Relaxed structures from a DFT study of Si substituting for Mo at the coincidence interface of tetragonal MoSi2(110) with Si-terminated 3C-SiC(111)

They can include metastable forms and reference structures, such as a clean host or a free molecule. Learned potentials proposed many of the starting structures, and made any amorphous part.

A periodic cell (Mo26Si55), relaxed in r2SCAN:
81
Lattice="9.6053 0 0 0 9.6053 0 4.8027 4.8027 11.7272" pbc="T T T"
Mo 3.184 0.004 0
Si 0.276 0.281 0.004
Mo 0.001 3.187 0.002
Mo 3.217 3.22 0.001
Mo 6.387 3.204 0.001
Mo 3.201 6.39 0.001
Mo 6.381 6.384 0.001
Mo 9.592 6.356 0
Mo 6.353 9.595 0.001
Si 4.799 1.613 1.303
Si 7.937 1.614 1.281
Si 1.706 1.71 1.348
Si 1.61 4.803 1.303
Si 4.807 4.81 1.302
Si 7.98 4.794 1.298
Si 1.61 7.942 1.28
Si 4.79 7.983 1.298
Si 7.978 7.982 1.258
Si 3.225 3.229 2.647
Si 6.393 3.204 2.63
Si 9.596 3.215 2.625
Si 3.201 6.397 2.63
Si 6.404 6.407 2.622
Si 9.591 6.385 2.617
Si 3.212 9.599 2.624
Si 6.381 9.594 2.618
Si 9.606 9.609 2.611
Mo 1.607 1.61 3.902
Mo 7.998 1.594 3.887
Mo 4.802 4.805 3.923
Mo 7.998 4.797 3.914
Mo 11.204 4.802 3.917
Mo 1.591 8.001 3.886
Mo 4.793 8.001 3.914
Mo 8.001 8.004 3.886
Mo 4.798 11.207 3.917
Si 3.196 3.2 5.216
Si 6.402 3.196 5.209
Si 9.6 3.198 5.197
Si 3.193 6.405 5.208
Si 6.405 6.409 5.202
Si 9.601 6.403 5.192
Si 3.195 9.603 5.197
Si 6.4 9.604 5.192
Si 9.605 9.608 5.19
Si 4.802 4.805 6.54
Si 7.997 4.801 6.532
Si 11.202 4.801 6.536
Si 4.798 8.001 6.532
Si 8 8.002 6.513
Si 11.204 7.999 6.52
Si 4.798 11.206 6.536
Si 7.996 11.207 6.52
Si 11.208 11.21 6.526
Mo 6.409 6.412 7.828
Mo 9.601 6.404 7.811
Mo 12.801 6.396 7.842
Mo 6.402 9.603 7.811
Mo 9.604 9.607 7.806
Mo 12.801 9.598 7.814
Mo 6.393 12.804 7.841
Mo 9.596 12.804 7.815
Mo 12.803 12.805 7.841
Si 4.801 4.805 9.118
Si 8.014 4.796 9.104
Si 11.184 4.791 9.111
Si 4.793 8.017 9.105
Si 8.028 8.031 9.082
Si 11.197 8.006 9.099
Si 4.788 11.186 9.111
Si 8.004 11.199 9.098
Si 11.207 11.21 9.106
Si 9.602 6.416 10.426
Si 12.742 6.415 10.448
Si 6.509 6.512 10.383
Si 6.413 9.604 10.426
Si 9.609 9.612 10.427
Si 12.783 9.596 10.43
Si 6.413 12.744 10.447
Si 9.593 12.786 10.43
Si 12.782 12.785 10.469

A periodic cell (C36Mo23Si85), relaxed in r2SCAN with the first 30 atoms held:
144
Lattice="9.0347 0 0 4.4959 7.8367 0 -0.4958 0.0552 24.0466" pbc="T T T"
Si 1.462 2.623 20.817
Si 4.448 2.596 20.824
Si 2.939 5.212 20.77
Si 4.48 7.847 20.835
Si 7.48 7.832 20.814
Si 10.461 7.825 20.773
Si 7.458 2.603 20.939
Si 5.952 5.205 20.933
Si 8.965 5.215 20.911
C 11.989 6.964 21.324
C 2.941 1.724 21.387
C 5.919 1.68 21.503
C 4.384 4.33 21.497
C 7.455 4.339 21.492
C 10.521 4.354 21.494
C 8.992 6.992 21.493
C 9.02 1.738 21.565
C 5.98 6.989 21.563
Si 11.907 6.914 23.203
Si 2.877 1.684 23.277
Si 9.576 2.962 23.502
Mo 2.838 4.301 23.549
Si 7.32 6.858 23.499
Mo 5.127 0.347 23.55
Mo 0.604 0.367 23.583
Si 7.329 1.659 23.645
Si 5.136 2.99 23.623
Si 5.071 5.556 23.643
Mo 7.377 4.29 23.733
Si 9.638 5.598 23.667
Si 2.209 0.925 1.694
Si 2.239 3.546 1.719
Si 4.486 7.477 1.696
Si 8.99 7.482 1.72
Si 6.725 0.902 1.756
Mo 4.474 2.237 1.779
Mo 8.999 2.241 1.807
Si 6.743 3.552 1.816
Si 4.438 4.854 1.758
Si 8.989 4.853 1.816
Mo 6.727 6.162 1.811
Mo 11.251 6.16 1.809
Mo 1.1 0.257 4.046
Mo 5.613 0.259 4.032
Si 3.365 1.567 3.996
Si 7.888 1.569 3.995
Si 5.59 2.859 4.01
Si 10.123 2.863 4
Mo 3.352 4.173 4.038
Si 5.614 5.49 4.012
Si 10.143 5.494 4.012
Si 7.847 6.783 4.012
Si 12.37 6.781 4.019
Mo 7.866 4.178 4.067
Si 6.727 0.872 6.227
Si 2.248 3.515 6.245
Si 2.221 0.879 6.261
Mo 4.489 2.188 6.282
Mo 9.005 2.199 6.286
Si 6.75 3.508 6.285
Si 4.464 4.794 6.292
Si 8.992 4.803 6.296
Mo 6.734 6.106 6.316
Mo 11.252 6.113 6.287
Si 4.483 7.417 6.274
Si 8.999 7.418 6.266
Si 7.847 1.495 8.39
Si 10.166 2.838 8.439
Mo 5.639 0.217 8.504
Si 3.352 1.526 8.509
Si 5.619 2.836 8.545
Mo 3.331 4.115 8.524
Si 7.861 6.734 8.518
Mo 1.076 0.235 8.57
Mo 7.905 4.089 8.628
Si 5.623 5.445 8.554
Si 10.149 5.429 8.593
Si 12.383 6.721 8.569
Si 9.02 2.059 10.451
Mo 4.49 2.175 10.641
Si 4.488 4.764 10.706
Mo 6.703 6.079 10.743
Mo 11.288 6.071 10.743
Si 9 7.396 10.687
Si 2.38 0.754 10.819
Si 6.629 0.795 10.782
Si 6.724 3.486 11.015
Si 8.98 4.96 10.991
Si 4.505 7.309 10.961
Si 2.272 3.46 11.097
Si 4.46 2.624 13.162
Si 2.91 5.311 13.229
Si 6.023 5.319 13.239
Si -0.036 0.05 13.298
Si 2.895 0.037 13.263
Si 1.502 2.749 13.297
Si 7.445 2.747 13.278
Si 8.966 5.213 13.335
Si 10.502 7.862 13.251
C 8.988 1.838 13.812
C 4.466 4.405 13.811
C 8.952 7.013 13.826
C 2.958 1.779 13.9
C 5.984 1.779 13.883
C 7.46 4.425 14.013
C 10.491 4.439 14.005
C 5.937 7.028 13.983
C 11.993 7.037 13.951
Si 4.465 4.392 15.747
Si 2.957 1.777 15.776
Si 5.98 1.78 15.784
Si 8.985 1.8 15.776
Si 10.483 4.402 15.845
Si 5.951 7.007 15.837
Si 8.959 7.006 15.78
Si 11.985 7.011 15.822
Si 7.465 4.397 15.853
C 1.452 0.921 16.425
C 4.465 0.907 16.402
C 7.49 0.92 16.428
C 2.965 3.513 16.412
C 5.957 3.516 16.444
C 4.452 6.12 16.438
C 10.464 6.146 16.434
C 8.973 3.521 16.466
C 7.465 6.136 16.464
Si 1.456 0.899 18.307
Si 4.465 0.888 18.291
Si 7.487 0.897 18.319
Si 2.958 3.498 18.294
Si 5.963 3.501 18.347
Si 4.453 6.109 18.321
Si 10.462 6.116 18.31
Si 8.962 3.501 18.355
Si 7.461 6.105 18.352
C 1.444 2.634 18.943
C 4.457 2.622 18.943
C 2.939 5.235 18.903
C 7.456 7.848 18.937
C 4.463 7.859 18.945
C 10.466 7.857 18.905
C 7.465 2.611 19.009
C 5.942 5.243 19.004
C 8.975 5.243 18.996

A periodic cell (C36Mo23Si85), relaxed in r2SCAN with the first 30 atoms held:
144
Lattice="9.0347 0 0 4.4959 7.8367 0 -0.4958 0.0552 24.0466" pbc="T T T"
Si 1.462 2.623 20.817
Si 4.448 2.596 20.824
Si 2.939 5.212 20.77
Si 4.48 7.847 20.835
Si 7.48 7.832 20.814
Si 10.461 7.825 20.773
Si 7.458 2.603 20.939
Si 5.952 5.205 20.933
Si 8.965 5.215 20.911
C 11.989 6.964 21.324
C 2.941 1.724 21.387
C 5.919 1.68 21.503
C 4.384 4.33 21.497
C 7.455 4.339 21.492
C 10.521 4.354 21.494
C 8.992 6.992 21.493
C 9.02 1.738 21.565
C 5.98 6.989 21.563
Si 11.907 6.914 23.203
Si 2.877 1.684 23.277
Si 9.576 2.962 23.502
Mo 2.838 4.301 23.549
Si 7.32 6.858 23.499
Mo 5.127 0.347 23.55
Mo 0.604 0.367 23.583
Si 7.329 1.659 23.645
Si 5.136 2.99 23.623
Si 5.071 5.556 23.643
Mo 7.377 4.29 23.733
Si 9.638 5.598 23.667
Si 2.201 0.972 1.694
Si 2.23 3.593 1.726
Si 4.479 7.524 1.7
Si 8.983 7.531 1.724
Si 6.714 0.951 1.763
Mo 4.466 2.285 1.787
Mo 8.992 2.286 1.816
Si 6.733 3.598 1.818
Si 4.426 4.899 1.762
Si 8.978 4.899 1.814
Mo 6.72 6.208 1.814
Mo 11.241 6.21 1.81
Si 3.348 1.66 4.005
Si 7.872 1.662 4.02
Si 5.571 2.948 4.016
Si 10.104 2.952 4.022
Si 5.599 5.581 4.017
Si 10.128 5.587 4.003
Si 7.83 6.877 4.016
Si 12.353 6.874 4.008
Mo 1.086 0.349 4.052
Mo 5.6 0.352 4.051
Mo 3.335 4.261 4.052
Mo 7.851 4.267 4.072
Si 2.185 1.011 6.284
Si 6.719 1.023 6.273
Mo 4.46 2.328 6.319
Mo 8.984 2.326 6.321
Si 2.21 3.636 6.282
Si 6.736 3.644 6.301
Si 4.448 4.932 6.277
Si 8.958 4.927 6.272
Mo 6.708 6.246 6.315
Mo 11.23 6.244 6.294
Si 4.47 7.564 6.261
Si 8.97 7.559 6.269
Si 12.352 6.941 8.446
Mo 5.606 0.372 8.54
Si 3.308 1.684 8.508
Si 5.607 3.004 8.522
Si 10.08 5.623 8.461
Si 7.825 6.913 8.547
Mo 1.037 0.366 8.599
Si 7.845 1.701 8.589
Si 10.084 2.993 8.588
Mo 7.877 4.328 8.591
Mo 3.299 4.353 8.587
Si 5.598 5.616 8.568
Mo 4.464 2.36 10.611
Si 11.348 6.074 10.597
Si 8.894 7.683 10.742
Si 2.201 1.019 10.804
Mo 9.008 2.384 10.829
Si 2.279 3.504 10.837
Si 6.734 3.591 10.821
Si 4.583 4.839 10.789
Mo 6.712 6.254 10.809
Si 6.606 1.002 10.88
Si 8.97 4.99 10.952
Si 4.453 7.586 10.971
Si 4.469 2.538 13.145
Si 1.382 2.52 13.229
Si 6.037 5.21 13.247
Si 7.402 7.712 13.22
Si 10.493 7.831 13.223
Si 7.543 2.581 13.275
Si 2.962 5.127 13.255
Si 8.991 5.152 13.301
Si 4.453 7.756 13.333
C 2.941 1.662 13.815
C 4.501 4.291 13.847
C 8.979 6.925 13.844
C 5.995 1.72 13.882
C 10.493 4.267 13.902
C 11.953 6.882 13.868
C 8.975 1.647 13.992
C 7.498 4.306 13.958
C 5.941 6.906 13.999
Si 2.953 1.687 15.733
Si 5.984 1.71 15.778
Si 8.985 1.687 15.849
Si 4.478 4.308 15.766
Si 7.48 4.31 15.825
Si 10.484 4.293 15.793
Si 5.958 6.923 15.847
Si 8.967 6.927 15.769
Si 11.97 6.911 15.796
C 1.472 0.833 16.447
C 4.465 0.835 16.381
C 7.472 0.818 16.437
C 2.967 3.427 16.385
C 5.975 3.444 16.446
C 4.446 6.046 16.43
C 10.462 6.042 16.404
C 8.979 3.437 16.461
C 7.474 6.052 16.451
Si 1.468 0.848 18.317
Si 4.464 0.844 18.28
Si 7.479 0.837 18.323
Si 2.958 3.448 18.283
Si 5.971 3.457 18.347
Si 4.451 6.066 18.319
Si 7.465 6.055 18.347
Si 10.463 6.059 18.297
Si 8.966 3.456 18.353
C 1.447 2.592 18.94
C 4.46 2.582 18.934
C 2.94 5.19 18.896
C 4.465 7.818 18.945
C 7.464 7.801 18.939
C 10.459 7.805 18.899
C 7.468 2.565 19.003
C 5.943 5.204 18.998
C 8.977 5.199 18.992

A periodic cell (C36Mo23Si85), relaxed in r2SCAN with the first 30 atoms held:
144
Lattice="9.0347 0 0 4.4959 7.8367 0 -0.4958 0.0552 24.0466" pbc="T T T"
Si 1.462 2.623 20.817
Si 4.448 2.596 20.824
Si 2.939 5.212 20.77
Si 4.48 7.847 20.835
Si 7.48 7.832 20.814
Si 10.461 7.825 20.773
Si 7.458 2.603 20.939
Si 5.952 5.205 20.933
Si 8.965 5.215 20.911
C 11.989 6.964 21.324
C 2.941 1.724 21.387
C 5.919 1.68 21.503
C 4.384 4.33 21.497
C 7.455 4.339 21.492
C 10.521 4.354 21.494
C 8.992 6.992 21.493
C 9.02 1.738 21.565
C 5.98 6.989 21.563
Si 11.907 6.914 23.203
Si 2.877 1.684 23.277
Si 9.576 2.962 23.502
Mo 2.838 4.301 23.549
Si 7.32 6.858 23.499
Mo 5.127 0.347 23.55
Mo 0.604 0.367 23.583
Si 7.329 1.659 23.645
Si 5.136 2.99 23.623
Si 5.071 5.556 23.643
Mo 7.377 4.29 23.733
Si 9.638 5.598 23.667
Si 2.198 0.965 1.696
Si 2.228 3.585 1.726
Si 4.478 7.517 1.702
Si 8.983 7.524 1.725
Si 6.716 0.944 1.763
Mo 4.466 2.279 1.786
Mo 8.991 2.279 1.817
Si 6.735 3.592 1.82
Si 4.426 4.894 1.761
Si 8.979 4.892 1.818
Mo 6.72 6.201 1.814
Mo 11.241 6.203 1.814
Mo 5.601 0.338 4.046
Si 3.347 1.646 4.005
Si 7.873 1.647 4.02
Si 5.573 2.934 4.016
Si 10.102 2.939 4.019
Mo 3.332 4.249 4.046
Si 5.599 5.571 4.008
Si 10.127 5.572 4.02
Si 7.83 6.861 4.011
Si 12.352 6.863 4.027
Mo 1.084 0.337 4.062
Mo 7.852 4.252 4.079
Si 2.193 0.997 6.277
Si 6.718 0.996 6.279
Mo 4.463 2.303 6.294
Mo 8.982 2.309 6.345
Si 2.204 3.621 6.281
Si 6.73 3.619 6.29
Si 4.432 4.907 6.254
Si 8.963 4.917 6.308
Mo 6.711 6.226 6.317
Mo 11.227 6.228 6.3
Si 4.461 7.54 6.294
Si 8.986 7.54 6.258
Mo 5.599 0.359 8.517
Si 3.313 1.671 8.53
Si 5.587 2.971 8.526
Mo 3.314 4.281 8.501
Si 5.543 5.577 8.464
Si 7.847 6.917 8.474
Mo 1.094 0.335 8.648
Si 7.865 1.684 8.559
Si 10.085 2.97 8.585
Si 10.111 5.594 8.587
Si 12.354 6.889 8.571
Mo 7.808 4.335 8.672
Mo 4.465 2.337 10.638
Si 6.679 6.095 10.624
Si 6.728 1.019 10.718
Si 4.351 4.882 10.714
Mo 11.251 6.232 10.741
Mo 8.982 2.369 10.806
Si 2.221 3.599 10.764
Si 9.099 7.631 10.771
Si 9.087 4.888 10.942
Si 2.201 1.024 11.008
Si 6.702 3.478 10.951
Si 4.37 7.658 10.972
Si 2.877 0.041 13.231
Si 4.465 2.549 13.155
Si 2.913 5.226 13.193
Si 10.508 7.748 13.203
Si 1.383 2.565 13.254
Si 7.561 2.564 13.265
Si 6.042 5.134 13.299
Si 8.955 5.172 13.276
Si 4.472 7.759 13.329
C 6.006 1.684 13.829
C 4.462 4.319 13.81
C 8.926 6.957 13.794
C 2.941 1.751 13.9
C 10.475 4.317 13.896
C 5.983 6.884 13.915
C 8.998 1.651 13.997
C 7.511 4.284 13.977
C 11.99 6.922 13.953
Si 2.956 1.726 15.768
Si 5.993 1.703 15.755
Si 4.466 4.326 15.754
Si 7.486 4.309 15.837
Si 10.478 4.318 15.786
Si 5.973 6.92 15.815
Si 8.952 6.946 15.751
Si 11.986 6.936 15.821
Si 8.992 1.696 15.852
C 1.478 0.831 16.436
C 4.467 0.849 16.378
C 5.966 3.446 16.421
C 2.96 3.46 16.402
C 4.463 6.058 16.427
C 7.477 6.056 16.445
C 10.456 6.067 16.395
C 7.478 0.838 16.453
C 8.986 3.445 16.469
Si 1.468 0.848 18.313
Si 4.467 0.85 18.279
Si 7.479 0.85 18.329
Si 2.956 3.465 18.289
Si 5.967 3.458 18.337
Si 4.459 6.073 18.317
Si 7.466 6.06 18.345
Si 10.458 6.072 18.292
Si 8.968 3.462 18.356
C 1.448 2.595 18.938
C 4.457 2.589 18.931
C 2.94 5.205 18.894
C 4.466 7.823 18.945
C 7.466 7.805 18.936
C 10.46 7.814 18.901
C 7.467 2.575 19.005
C 5.946 5.205 18.994
C 8.978 5.205 18.992

A periodic cell (C36Mo23Si85), relaxed in r2SCAN with the first 30 atoms held:
144
Lattice="9.0347 0 0 4.4959 7.8367 0 -0.4958 0.0552 24.0466" pbc="T T T"
Si 1.462 2.623 20.817
Si 4.448 2.596 20.824
Si 2.939 5.212 20.77
Si 4.48 7.847 20.835
Si 7.48 7.832 20.814
Si 10.461 7.825 20.773
Si 7.458 2.603 20.939
Si 5.952 5.205 20.933
Si 8.965 5.215 20.911
C 11.989 6.964 21.324
C 2.941 1.724 21.387
C 5.919 1.68 21.503
C 4.384 4.33 21.497
C 7.455 4.339 21.492
C 10.521 4.354 21.494
C 8.992 6.992 21.493
C 9.02 1.738 21.565
C 5.98 6.989 21.563
Si 11.907 6.914 23.203
Si 2.877 1.684 23.277
Si 9.576 2.962 23.502
Mo 2.838 4.301 23.549
Si 7.32 6.858 23.499
Mo 5.127 0.347 23.55
Mo 0.604 0.367 23.583
Si 7.329 1.659 23.645
Si 5.136 2.99 23.623
Si 5.071 5.556 23.643
Mo 7.377 4.29 23.733
Si 9.638 5.598 23.667
Si 2.211 0.904 1.7
Si 2.241 3.524 1.726
Si 4.488 7.456 1.701
Si 8.997 7.461 1.725
Si 6.731 0.88 1.762
Mo 4.477 2.215 1.784
Mo 9.002 2.22 1.816
Si 6.748 3.528 1.816
Si 4.438 4.829 1.764
Si 8.994 4.83 1.819
Mo 6.729 6.14 1.816
Mo 11.254 6.137 1.818
Mo 5.626 0.216 4.048
Si 3.371 1.527 3.998
Si 7.899 1.527 4.02
Si 5.594 2.812 4.011
Si 10.127 2.819 4.029
Si 5.617 5.447 4.012
Si 10.154 5.451 4.016
Si 7.855 6.742 4.016
Si 12.378 6.74 4.031
Mo 1.108 0.215 4.055
Mo 3.351 4.132 4.055
Mo 7.871 4.135 4.072
Si 2.22 0.822 6.275
Si 6.763 0.82 6.268
Mo 4.493 2.129 6.294
Mo 9.023 2.126 6.318
Si 2.244 3.438 6.302
Si 6.769 3.443 6.283
Si 4.469 4.73 6.283
Si 9 4.727 6.29
Mo 11.269 6.044 6.333
Mo 6.733 6.054 6.303
Si 4.503 7.367 6.301
Si 9.013 7.357 6.257
Mo 5.65 0.129 8.511
Si 3.391 1.409 8.484
Si 5.644 2.718 8.476
Mo 7.859 4.029 8.536
Si 5.629 5.363 8.525
Si 7.874 6.639 8.473
Mo 1.143 0.16 8.623
Si 7.898 1.442 8.582
Si 10.107 2.729 8.633
Mo 3.38 3.976 8.63
Si 10.133 5.327 8.554
Si 12.407 6.673 8.565
Si 9.014 7.129 10.576
Si 4.418 2.334 10.747
Si 4.451 4.938 10.714
Mo 6.697 5.957 10.694
Mo 11.273 5.967 10.676
Si 6.79 3.441 10.789
Si 2.331 0.682 10.934
Si 6.669 0.666 10.856
Mo 8.91 2.128 10.888
Si 2.041 3.487 10.892
Si 4.448 7.372 10.941
Si 8.951 4.75 11.035
Si 5.989 0.128 13.193
Si 4.449 2.747 13.249
Si 2.886 5.374 13.179
Si 6.032 5.381 13.198
Si -0.04 0.097 13.305
Si 2.882 0.13 13.254
Si 7.512 2.736 13.257
Si 1.456 2.755 13.292
Si 8.966 5.28 13.306
C 4.457 4.507 13.8
C 8.943 7.084 13.787
C 9 1.846 13.939
C 2.962 1.867 13.895
C 5.967 1.868 13.852
C 11.96 7.1 13.909
C 7.461 4.444 13.961
C 10.486 4.465 13.96
C 5.946 7.082 13.968
Si 8.954 7.044 15.748
Si 2.96 1.829 15.786
Si 5.97 1.834 15.776
Si 8.99 1.829 15.832
Si 4.458 4.449 15.751
Si 7.463 4.423 15.819
Si 10.478 4.427 15.818
Si 5.956 7.049 15.823
Si 11.97 7.057 15.791
C 4.464 0.942 16.386
C 1.466 0.953 16.438
C 7.473 0.957 16.426
C 2.963 3.558 16.412
C 5.951 3.562 16.436
C 4.444 6.175 16.421
C 7.465 6.164 16.437
C 10.458 6.175 16.402
C 8.969 3.56 16.469
Si 1.462 0.918 18.315
Si 4.465 0.907 18.285
Si 7.477 0.918 18.319
Si 2.956 3.523 18.296
Si 5.961 3.526 18.343
Si 4.448 6.137 18.313
Si 7.461 6.122 18.338
Si 10.459 6.134 18.294
Si 8.959 3.526 18.356
C -0.036 0.045 18.94
C 4.456 2.641 18.936
C 1.442 2.654 18.942
C 2.937 5.257 18.896
C 7.46 7.862 18.933
C 10.462 7.871 18.899
C 7.462 2.631 19.004
C 5.939 5.265 18.995
C 8.974 5.264 18.99

A periodic cell (C36Mo23Si85), relaxed in r2SCAN with the first 30 atoms held:
144
Lattice="9.0347 0 0 4.4959 7.8367 0 -0.4958 0.0552 24.0466" pbc="T T T"
Si 1.462 2.623 20.817
Si 4.448 2.596 20.824
Si 2.939 5.212 20.77
Si 4.48 7.847 20.835
Si 7.48 7.832 20.814
Si 10.461 7.825 20.773
Si 7.458 2.603 20.939
Si 5.952 5.205 20.933
Si 8.965 5.215 20.911
C 11.989 6.964 21.324
C 2.941 1.724 21.387
C 5.919 1.68 21.503
C 4.384 4.33 21.497
C 7.455 4.339 21.492
C 10.521 4.354 21.494
C 8.992 6.992 21.493
C 9.02 1.738 21.565
C 5.98 6.989 21.563
Si 11.907 6.914 23.203
Si 2.877 1.684 23.277
Si 9.576 2.962 23.502
Mo 2.838 4.301 23.549
Si 7.32 6.858 23.499
Mo 5.127 0.347 23.55
Mo 0.604 0.367 23.583
Si 7.329 1.659 23.645
Si 5.136 2.99 23.623
Si 5.071 5.556 23.643
Mo 7.377 4.29 23.733
Si 9.638 5.598 23.667
Si 2.204 0.977 1.675
Si 2.231 3.599 1.719
Si 4.48 7.527 1.685
Si 8.986 7.534 1.718
Si 6.717 0.957 1.756
Mo 4.471 2.292 1.781
Mo 8.993 2.295 1.814
Si 6.738 3.606 1.816
Si 4.43 4.905 1.755
Si 8.981 4.904 1.814
Mo 6.726 6.209 1.814
Mo 11.243 6.215 1.807
Mo 1.092 0.358 4.019
Mo 5.608 0.36 4.04
Si 3.365 1.675 3.967
Si 7.872 1.67 4.004
Si 5.58 2.959 4.013
Si 10.112 2.969 4.006
Mo 3.34 4.275 4.041
Si 5.603 5.589 4.003
Si 10.134 5.597 4.019
Si 7.844 6.885 4.005
Si 12.346 6.877 3.987
Mo 7.86 4.278 4.096
Si 2.23 1.044 6.135
Si 4.439 7.557 6.14
Si 6.726 1.038 6.28
Mo 4.46 2.334 6.272
Mo 9.011 2.309 6.325
Si 2.212 3.66 6.283
Si 6.738 3.655 6.3
Si 4.458 4.946 6.277
Si 8.981 4.954 6.311
Mo 6.7 6.298 6.323
Mo 11.254 6.273 6.293
Si 8.987 7.566 6.28
Si 1.089 0.377 8.303
Mo 5.6 0.404 8.51
Si 3.35 1.722 8.489
Si 5.587 3.014 8.527
Mo 3.324 4.327 8.502
Mo 7.854 4.333 8.541
Si 7.838 1.785 8.601
Si 10.06 3.076 8.61
Si 5.633 5.567 8.588
Si 10.129 5.643 8.623
Si 7.884 6.863 8.591
Si 12.329 6.917 8.586
Mo 4.423 2.373 10.601
Si 6.731 1.082 10.807
Mo 8.959 2.414 10.806
Si 2.231 3.684 10.832
Si 6.68 3.675 10.83
Si 4.455 5.024 10.794
Mo 6.689 6.303 10.781
Mo 11.261 6.314 10.768
Si 8.969 7.66 10.817
Si 2.141 1.051 10.86
Si 8.981 5.037 10.963
Si 4.453 7.636 11.158
Si 4.45 2.522 13.126
Si 1.367 2.516 13.245
Si 2.907 5.192 13.232
Si 6.007 5.198 13.247
Si 7.395 7.69 13.244
Si 10.495 7.708 13.24
Si 7.536 2.543 13.256
Si 8.962 5.128 13.313
Si 4.437 7.745 13.437
C 2.927 1.647 13.815
C 5.981 1.66 13.825
C 4.457 4.29 13.811
C 7.465 4.273 13.947
C 10.474 4.262 13.911
C 8.952 6.887 13.887
C 8.969 1.656 14.027
C 5.945 6.881 14.035
C 11.958 6.882 14.014
Si 2.94 1.674 15.734
Si 4.457 4.303 15.746
Si 5.975 1.683 15.753
Si 7.463 4.292 15.82
Si 10.469 4.285 15.798
Si 8.952 6.904 15.792
Si 8.973 1.688 15.872
Si 5.954 6.901 15.874
Si 11.963 6.902 15.863
C 4.454 0.822 16.382
C 2.954 3.416 16.384
C 5.954 3.424 16.424
C 10.447 6.026 16.439
C 1.462 0.821 16.458
C 7.461 0.819 16.465
C 8.965 3.435 16.478
C 4.444 6.026 16.462
C 7.466 6.028 16.476
Si 1.461 0.841 18.322
Si 4.459 0.837 18.279
Si 7.47 0.837 18.335
Si 2.951 3.442 18.28
Si 5.96 3.446 18.336
Si 10.452 6.049 18.312
Si 4.449 6.053 18.332
Si 8.957 3.454 18.36
Si 7.46 6.042 18.358
C 1.44 2.587 18.945
C 4.453 2.575 18.935
C 2.934 5.181 18.906
C 7.459 7.793 18.944
C 10.452 7.8 18.908
C 7.46 2.563 19.013
C 5.939 5.191 19.009
C 8.971 5.192 19.011
C 4.458 7.811 18.953

A periodic cell (C36Mo23Si85), relaxed in r2SCAN with the first 30 atoms held:
144
Lattice="9.0347 0 0 4.4959 7.8367 0 -0.4958 0.0552 24.0466" pbc="T T T"
Si 1.462 2.623 20.817
Si 4.448 2.596 20.824
Si 2.939 5.212 20.77
Si 4.48 7.847 20.835
Si 7.48 7.832 20.814
Si 10.461 7.825 20.773
Si 7.458 2.603 20.939
Si 5.952 5.205 20.933
Si 8.965 5.215 20.911
C 11.989 6.964 21.324
C 2.941 1.724 21.387
C 5.919 1.68 21.503
C 4.384 4.33 21.497
C 7.455 4.339 21.492
C 10.521 4.354 21.494
C 8.992 6.992 21.493
C 9.02 1.738 21.565
C 5.98 6.989 21.563
Si 11.907 6.914 23.203
Si 2.877 1.684 23.277
Si 9.576 2.962 23.502
Mo 2.838 4.301 23.549
Si 7.32 6.858 23.499
Mo 5.127 0.347 23.55
Mo 0.604 0.367 23.583
Si 7.329 1.659 23.645
Si 5.136 2.99 23.623
Si 5.071 5.556 23.643
Mo 7.377 4.29 23.733
Si 9.638 5.598 23.667
Si 2.199 0.973 1.691
Si 2.229 3.593 1.719
Si 4.478 7.525 1.698
Si 8.981 7.532 1.718
Si 6.716 0.951 1.756
Mo 4.465 2.286 1.777
Mo 8.995 2.283 1.803
Si 6.734 3.601 1.809
Si 4.427 4.904 1.754
Si 8.98 4.901 1.806
Mo 6.718 6.215 1.802
Mo 11.243 6.213 1.806
Mo 5.6 0.353 4.029
Si 3.353 1.664 3.998
Si 7.869 1.662 3.997
Si 5.579 2.955 4.003
Si 10.106 2.959 3.995
Mo 3.334 4.267 4.029
Mo 7.852 4.27 4.032
Si 5.598 5.584 3.996
Si 10.123 5.586 4.012
Si 7.835 6.878 3.995
Si 12.347 6.874 4.018
Mo 1.086 0.35 4.061
Si 6.765 3.663 6.248
Si 2.202 1.024 6.267
Si 6.72 1.021 6.252
Mo 4.484 2.341 6.277
Mo 8.985 2.326 6.281
Si 2.205 3.646 6.253
Si 4.449 4.942 6.253
Si 8.929 4.916 6.265
Mo 11.204 6.239 6.294
Mo 6.709 6.256 6.283
Si 4.449 7.557 6.282
Si 8.974 7.556 6.253
Mo 5.602 0.397 8.503
Si 3.329 1.708 8.487
Si 7.892 1.688 8.504
Si 5.589 3.013 8.504
Si 10.11 2.966 8.527
Mo 3.323 4.32 8.491
Si 5.59 5.667 8.51
Si 7.801 6.961 8.52
Mo 1.07 0.396 8.565
Si 10.138 5.644 8.592
Si 12.349 6.923 8.577
Si 7.849 4.337 9.207
Mo 4.472 2.391 10.605
Si 6.713 1.054 10.741
Si 4.441 5.001 10.726
Mo 6.757 6.236 10.749
Si 2.198 1.058 10.804
Mo 8.965 2.478 10.757
Si 2.239 3.674 10.796
Mo 11.243 6.286 10.761
Si 8.972 7.646 10.786
Si 4.463 7.62 10.985
Si 9.084 5.081 11.148
Si 6.569 3.595 11.152
Si 4.461 2.533 13.137
Si 1.393 2.539 13.228
Si 2.92 5.199 13.221
Si 7.413 7.708 13.221
Si 10.502 7.727 13.233
Si 7.506 2.586 13.311
Si 6.027 5.18 13.277
Si 4.454 7.761 13.348
Si 8.977 5.142 13.41
C 2.938 1.659 13.811
C 4.465 4.298 13.823
C 5.981 1.667 13.853
C 10.502 4.268 13.94
C 8.963 6.917 13.908
C 8.977 1.669 13.968
C 7.478 4.295 14.023
C 5.949 6.898 13.986
C 11.987 6.904 13.97
Si 2.952 1.687 15.733
Si 5.978 1.692 15.772
Si 8.981 1.698 15.844
Si 4.465 4.31 15.756
Si 10.488 4.291 15.814
Si 5.96 6.914 15.848
Si 8.961 6.925 15.804
Si 11.981 6.918 15.837
Si 7.471 4.305 15.869
C 1.466 0.831 16.436
C 4.459 0.836 16.396
C 2.967 3.422 16.397
C 5.958 3.432 16.444
C 4.455 6.038 16.448
C 10.464 6.042 16.429
C 7.474 0.829 16.452
C 8.979 3.438 16.482
C 7.469 6.049 16.479
Si 1.464 0.847 18.313
Si 4.462 0.845 18.287
Si 7.478 0.843 18.33
Si 2.958 3.446 18.288
Si 5.963 3.451 18.348
Si 4.455 6.061 18.327
Si 10.462 6.058 18.308
Si 8.965 3.455 18.364
Si 7.462 6.053 18.362
C 1.446 2.589 18.944
C 4.457 2.58 18.943
C 2.941 5.188 18.902
C 4.463 7.816 18.947
C 7.46 7.802 18.943
C 10.459 7.806 18.904
C 7.465 2.567 19.012
C 5.942 5.198 19.008
C 8.976 5.199 19.003
